Relaxed structures: C2/m AlWO4(20-1) on I-42d AgInS2(101)

1 cell of AlWO4(20-1) on 1 of AgInS2(101), with [010] along [010]; the film is strained by +2.9% and +0.6% in the plane and −1.0% along its normal. The learned potential PET-MAD placed the film on the substrate, for up to three pairs of terminations. DFT then relaxed up to 6 Å on each side of the interface, with the rest of the substrate held and the rest of the film rigid, and the same atoms of each slab alone.

The interface (10 Ag, 14 Al, 10 In, 56 O, 20 S and 14 W atoms), relaxed in r2SCAN+rVV10:
124
Lattice="5.8769 0 0 2.9384 6.3365 0 0 0 61.44" pbc="T T F"
S 1.857 1.02 6.529
Ag 3.044 5.902 7.144
Ag 6.168 2.361 7.882
S 7.204 4.72 8.261
In 2.853 0.431 8.668
S 4.291 2.314 9.471
In 2.939 4.29 10.117
S 4.428 6.169 10.68
Ag 5.877 1.772 11.397
S 7.406 3.697 12.048
Ag 5.877 5.621 12.699
S 4.408 1.238 13.403
In 2.938 3.134 14.001
S 4.348 5.059 14.652
In 5.877 0.647 15.302
S 1.469 2.544 15.9
Ag 5.877 4.497 16.604
S 4.468 0.085 17.255
Ag 2.938 2.01 17.906
S 4.408 3.963 18.61
In 2.938 5.86 19.207
S 1.409 1.448 19.858
In 5.877 3.373 20.509
S 7.346 5.27 21.107
Ag 2.938 0.886 21.811
S 4.468 2.811 22.462
Ag 2.938 4.735 23.113
S 1.469 0.352 23.817
In 5.877 2.248 24.414
S 7.286 4.173 25.065
In 5.877 6.098 25.716
S 4.377 1.684 26.304
Ag 2.819 3.568 27.099
S 4.469 5.461 27.638
Ag 5.885 1.042 28.24
S 7.256 3.046 29.106
In 5.9 5.067 29.62
S 4.44 0.537 30.258
In 3.142 2.535 30.771
S 4.182 4.737 31.401
O 1.738 1.909 32.452
O 4.536 1.964 32.796
Al 4.563 4.922 33.822
W 6.177 1.836 33.89
O 6.127 3.785 33.904
O 6.037 6.224 33.865
O 3.088 6.256 33.861
W 2.992 1.819 33.982
O 3.008 3.788 33.984
Al 7.507 5.042 34.195
O 4.598 1.836 35.243
O 1.605 1.846 35.406
O 4.572 5.013 35.731
O 7.503 5.075 35.983
Al 4.573 1.826 37.095
O 3.069 0.603 37.202
O 6.067 0.597 37.215
O 3.12 3.128 37.198
O 6.015 3.132 37.21
W 3.242 5.034 37.219
W 5.895 5.035 37.221
Al 1.627 1.9 37.301
O 7.506 5.019 38.48
O 4.568 5.053 38.683
O 4.568 1.838 38.977
O 1.629 1.873 39.179
Al 7.506 4.992 40.34
O 3.124 3.762 40.446
O 6.012 3.763 40.447
W 3.235 1.859 40.451
W 5.902 1.86 40.451
O 3.073 6.293 40.456
O 6.062 6.294 40.456
Al 4.568 5.063 40.562
O 1.629 1.847 41.723
O 4.568 1.882 41.925
O 7.507 5.003 42.219
O 4.568 5.038 42.421
Al 1.63 1.82 43.582
O 3.124 0.591 43.688
O 6.012 0.591 43.689
O 3.073 3.122 43.698
O 6.062 3.122 43.698
W 2.964 5.024 43.693
W 6.173 5.024 43.693
Al 4.568 1.892 43.805
O 4.568 5.011 44.965
O 7.507 5.046 45.168
O 1.63 1.831 45.462
O 4.568 1.866 45.663
Al 4.568 4.985 46.825
W 2.964 1.853 46.935
W 6.173 1.853 46.936
O 3.074 3.756 46.931
O 6.062 3.755 46.931
O 3.124 6.287 46.94
O 6.012 6.286 46.94
Al 7.506 5.056 47.047
O 4.568 1.84 48.207
O 1.63 1.875 48.41
O 4.568 4.996 48.704
O 7.506 5.031 48.906
Al 4.567 1.807 50.104
O 3.068 0.593 50.22
O 6.067 0.593 50.22
O 3.146 3.107 50.224
O 5.989 3.108 50.225
W 3.238 5.019 50.156
W 5.9 5.02 50.156
Al 1.629 1.897 50.313
O 7.508 4.99 51.442
O 4.566 5.045 51.628
O 4.568 1.816 52.104
O 1.629 1.865 52.212
Al 7.506 4.958 53.223
Al 4.568 5.024 53.393
W 3.198 1.825 53.553
W 5.943 1.825 53.559
O 3.118 3.807 53.582
O 6.018 3.811 53.581
O 3.061 6.192 53.588
O 6.074 6.195 53.588
O 1.629 1.803 54.647
O 4.572 1.9 54.907

The slab of I-42d AgInS2(101) alone (10 Ag, 10 In and 20 S atoms), relaxed in r2SCAN+rVV10:
40
Lattice="5.8769 0 0 2.9384 6.3365 0 0 0 38.4" pbc="T T F"
S 1.857 1.02 6.758
Ag 3.044 5.902 7.372
Ag 6.168 2.361 8.111
S 7.204 4.72 8.489
In 2.853 0.431 8.897
S 4.291 2.314 9.7
In 2.939 4.29 10.345
S 4.428 6.169 10.909
Ag 5.877 1.772 11.626
S 7.406 3.697 12.277
Ag 5.877 5.621 12.928
S 4.408 1.238 13.632
In 2.938 3.134 14.229
S 4.348 5.059 14.88
In 5.877 0.647 15.531
S 1.469 2.544 16.129
Ag 5.877 4.497 16.833
S 4.468 0.085 17.484
Ag 2.938 2.01 18.135
S 4.408 3.963 18.839
In 2.938 5.86 19.436
S 1.409 1.448 20.087
In 5.877 3.373 20.738
S 7.346 5.27 21.336
Ag 2.938 0.886 22.04
S 4.468 2.811 22.691
Ag 2.938 4.735 23.341
S 1.469 0.352 24.046
In 5.877 2.248 24.643
S 7.286 4.173 25.294
In 5.877 6.098 25.945
S 4.377 1.681 26.53
Ag 2.935 3.663 27.319
S 4.5 5.56 27.914
Ag 5.642 0.926 28.588
S 7.163 2.981 29.139
In 5.883 4.999 29.934
In 3.302 2.588 30.438
S 4.409 0.459 30.732
S 4.268 4.394 31.642

The strained slab of C2/m AlWO4(20-1) alone (14 Al, 56 O and 14 W atoms), relaxed in r2SCAN+rVV10:
84
Lattice="5.8769 0 0 2.9384 6.3365 0 0 0 35.84" pbc="T T F"
O 1.638 1.605 6.732
O 4.576 2.04 6.962
O 3.061 3.915 8.031
O 6.091 3.915 8.031
W 2.987 1.977 8.074
W 6.165 1.977 8.074
O 3.112 6.299 8.101
O 6.04 6.299 8.101
Al 4.576 5.119 8.217
Al 7.514 5.182 8.404
O 4.576 1.863 9.427
O 1.638 1.891 9.556
O 4.576 5.001 9.997
O 7.514 5.051 10.201
Al 4.576 1.823 11.284
O 3.074 0.596 11.412
O 6.078 0.595 11.412
O 3.126 3.123 11.42
O 6.026 3.123 11.42
Al 1.637 1.89 11.496
W 3.241 5.027 11.461
W 5.911 5.028 11.461
O 7.514 5.015 12.707
O 4.576 5.05 12.909
O 4.576 1.835 13.203
O 1.637 1.87 13.405
Al 7.514 4.989 14.566
W 3.243 1.856 14.677
W 5.91 1.856 14.677
O 3.132 3.759 14.672
O 6.02 3.76 14.673
O 3.081 6.29 14.682
O 6.071 6.29 14.682
Al 4.576 5.06 14.788
O 1.637 1.843 15.949
O 4.576 1.878 16.151
O 7.515 5 16.445
O 4.576 5.034 16.647
Al 1.638 1.817 17.808
O 3.132 0.587 17.914
O 6.02 0.588 17.915
O 3.081 3.118 17.924
O 6.071 3.119 17.924
W 2.972 5.021 17.919
W 6.181 5.021 17.919
Al 4.576 1.888 18.031
O 4.576 5.008 19.191
O 7.515 5.043 19.394
O 1.638 1.828 19.688
O 4.576 1.863 19.89
Al 4.576 4.981 21.051
W 2.972 1.849 21.162
W 6.181 1.849 21.162
O 3.082 3.752 21.157
O 6.07 3.752 21.157
O 3.132 6.283 21.166
O 6.02 6.283 21.166
Al 7.514 5.053 21.273
O 4.576 1.836 22.433
O 1.638 1.871 22.636
O 4.576 4.992 22.93
O 7.514 5.027 23.132
Al 4.575 1.804 24.331
O 3.076 0.589 24.446
O 6.075 0.589 24.446
O 3.154 3.103 24.45
W 3.246 5.016 24.382
W 5.908 5.016 24.382
Al 1.637 1.894 24.539
O 5.997 3.105 24.451
O 7.516 4.987 25.668
O 4.574 5.041 25.854
O 4.576 1.812 26.33
O 1.637 1.862 26.438
Al 7.514 4.954 27.449
Al 4.576 5.021 27.619
W 3.206 1.822 27.779
W 5.951 1.821 27.785
O 3.126 3.804 27.808
O 6.026 3.807 27.807
O 3.069 6.189 27.814
O 6.082 6.191 27.814
O 1.636 1.799 28.873
O 4.58 1.896 29.134

The interface (10 Ag, 14 Al, 10 In, 56 O, 20 S and 14 W atoms), relaxed in r2SCAN+rVV10:
124
Lattice="5.8769 0 0 2.9384 6.3365 0 0 0 61.44" pbc="T T F"
S 7.22 4.84 6.585
S 4.412 2.443 7.491
In 3.316 0.31 7.788
In 2.949 4.234 8.303
S 4.25 6.24 9.098
Ag 5.675 1.953 9.608
S 7.44 3.68 10.319
Ag 5.897 5.591 10.938
S 4.408 1.238 11.69
In 2.938 3.134 12.288
S 4.348 5.059 12.939
In 5.877 0.647 13.589
S 1.469 2.544 14.187
Ag 5.877 4.497 14.891
S 4.468 0.085 15.542
Ag 2.938 2.01 16.193
S 4.408 3.963 16.897
In 2.938 5.86 17.494
S 1.409 1.448 18.145
In 5.877 3.373 18.796
S 7.346 5.27 19.394
Ag 2.938 0.886 20.098
S 4.468 2.811 20.749
Ag 2.938 4.735 21.4
S 1.469 0.352 22.104
In 5.877 2.248 22.701
S 7.286 4.173 23.352
In 5.877 6.098 24.003
S 4.408 1.659 24.601
Ag 2.938 3.611 25.305
S 4.468 5.536 25.956
Ag 5.819 1.077 26.634
S 1.454 3.023 27.312
In 5.896 4.953 27.88
S 4.339 0.54 28.621
In 2.917 2.478 29.243
S 4.25 4.516 29.673
Ag 5.898 0.314 30.575
Ag 5.944 3.414 30.959
S 1.828 1.852 31.363
O 8.042 5.293 32.399
O 5.111 5.221 32.71
Al 2.156 1.996 33.826
O 3.627 3.263 33.818
O 0.617 0.829 33.882
O 3.694 0.839 33.852
O 6.56 3.278 33.865
W 3.509 5.202 33.861
W 6.705 5.222 33.863
Al 5.096 2.076 34.155
O 5.101 5.234 35.183
O 8.043 5.243 35.345
O 2.163 2.046 35.7
O 5.094 2.096 35.941
Al 5.098 5.207 37.029
O 0.712 0.172 37.163
O 3.608 0.171 37.163
W 3.488 2.074 37.181
W 6.707 2.074 37.179
O 3.599 3.975 37.156
O 6.597 3.975 37.154
Al 8.037 5.278 37.243
O 5.098 2.059 38.436
O 2.159 2.094 38.638
O 5.098 5.216 38.932
O 8.036 5.251 39.134
Al 5.098 2.033 40.295
O 0.715 0.803 40.401
O 3.603 0.804 40.402
O 3.654 3.335 40.411
O 6.542 3.334 40.411
W 3.765 5.237 40.406
W 6.432 5.237 40.406
Al 2.159 2.104 40.517
O 8.036 5.224 41.678
O 5.098 5.259 41.88
O 5.098 2.044 42.174
O 2.159 2.079 42.376
Al 8.036 5.198 43.537
W 3.765 2.065 43.648
W 6.432 2.065 43.648
O 3.653 3.968 43.643
O 6.542 3.969 43.644
O 0.665 0.163 43.653
O 3.654 0.163 43.653
Al 5.098 5.269 43.76
O 2.159 2.052 44.92
O 5.098 2.087 45.123
O 8.036 5.209 45.417
O 5.098 5.244 45.619
Al 2.159 2.026 46.78
O 0.665 0.797 46.886
O 3.653 0.796 46.886
O 3.603 3.327 46.895
O 6.592 3.328 46.895
W 3.494 5.23 46.891
W 6.703 5.23 46.891
Al 5.098 2.097 47.002
O 5.097 5.217 48.163
O 8.036 5.252 48.365
O 2.159 2.037 48.659
O 5.098 2.072 48.861
W 3.491 2.061 50.111
W 6.707 2.06 50.111
Al 5.097 5.184 50.059
O 0.737 0.148 50.179
O 3.58 0.149 50.18
O 3.598 3.97 50.175
O 6.597 3.97 50.175
Al 8.036 5.274 50.268
O 5.099 2.031 51.397
O 2.157 2.086 51.583
O 5.097 5.193 52.059
O 8.035 5.243 52.167
Al 5.097 1.999 53.178
Al 2.16 2.065 53.348
O 0.709 0.848 53.537
O 3.609 0.852 53.536
O 3.665 3.236 53.543
O 6.529 3.233 53.544
W 3.728 5.203 53.508
W 6.473 5.202 53.514
O 8.035 5.18 54.602
O 5.102 5.277 54.863

The slab of I-42d AgInS2(101) alone (10 Ag, 10 In and 20 S atoms), relaxed in r2SCAN+rVV10:
40
Lattice="5.8769 0 0 2.9384 6.3365 0 0 0 38.4" pbc="T T F"
S 7.22 4.84 6.757
S 4.412 2.443 7.663
In 3.316 0.31 7.96
In 2.949 4.234 8.475
S 4.25 6.24 9.27
Ag 5.675 1.953 9.78
S 7.44 3.68 10.491
Ag 5.897 5.591 11.11
S 4.408 1.238 11.862
In 2.938 3.134 12.46
S 4.348 5.059 13.111
In 5.877 0.647 13.761
S 1.469 2.544 14.359
Ag 5.877 4.497 15.063
S 4.468 0.085 15.714
Ag 2.938 2.01 16.365
S 4.408 3.963 17.069
In 2.938 5.86 17.666
S 1.409 1.448 18.317
In 5.877 3.373 18.968
S 7.346 5.27 19.566
Ag 2.938 0.886 20.27
S 4.468 2.811 20.921
Ag 2.938 4.735 21.572
S 1.469 0.352 22.276
In 5.877 2.248 22.873
S 7.286 4.173 23.524
In 5.877 6.098 24.175
S 4.408 1.659 24.773
Ag 2.938 3.611 25.477
S 4.468 5.536 26.127
Ag 5.87 1.118 26.787
S 1.484 3.063 27.492
In 5.872 4.938 28.064
S 4.284 0.58 28.706
In 2.843 2.464 29.502
S 4.265 4.502 29.92
Ag 0.287 0.526 30.288
Ag 5.979 3.307 31.035
S 1.857 1.86 31.643
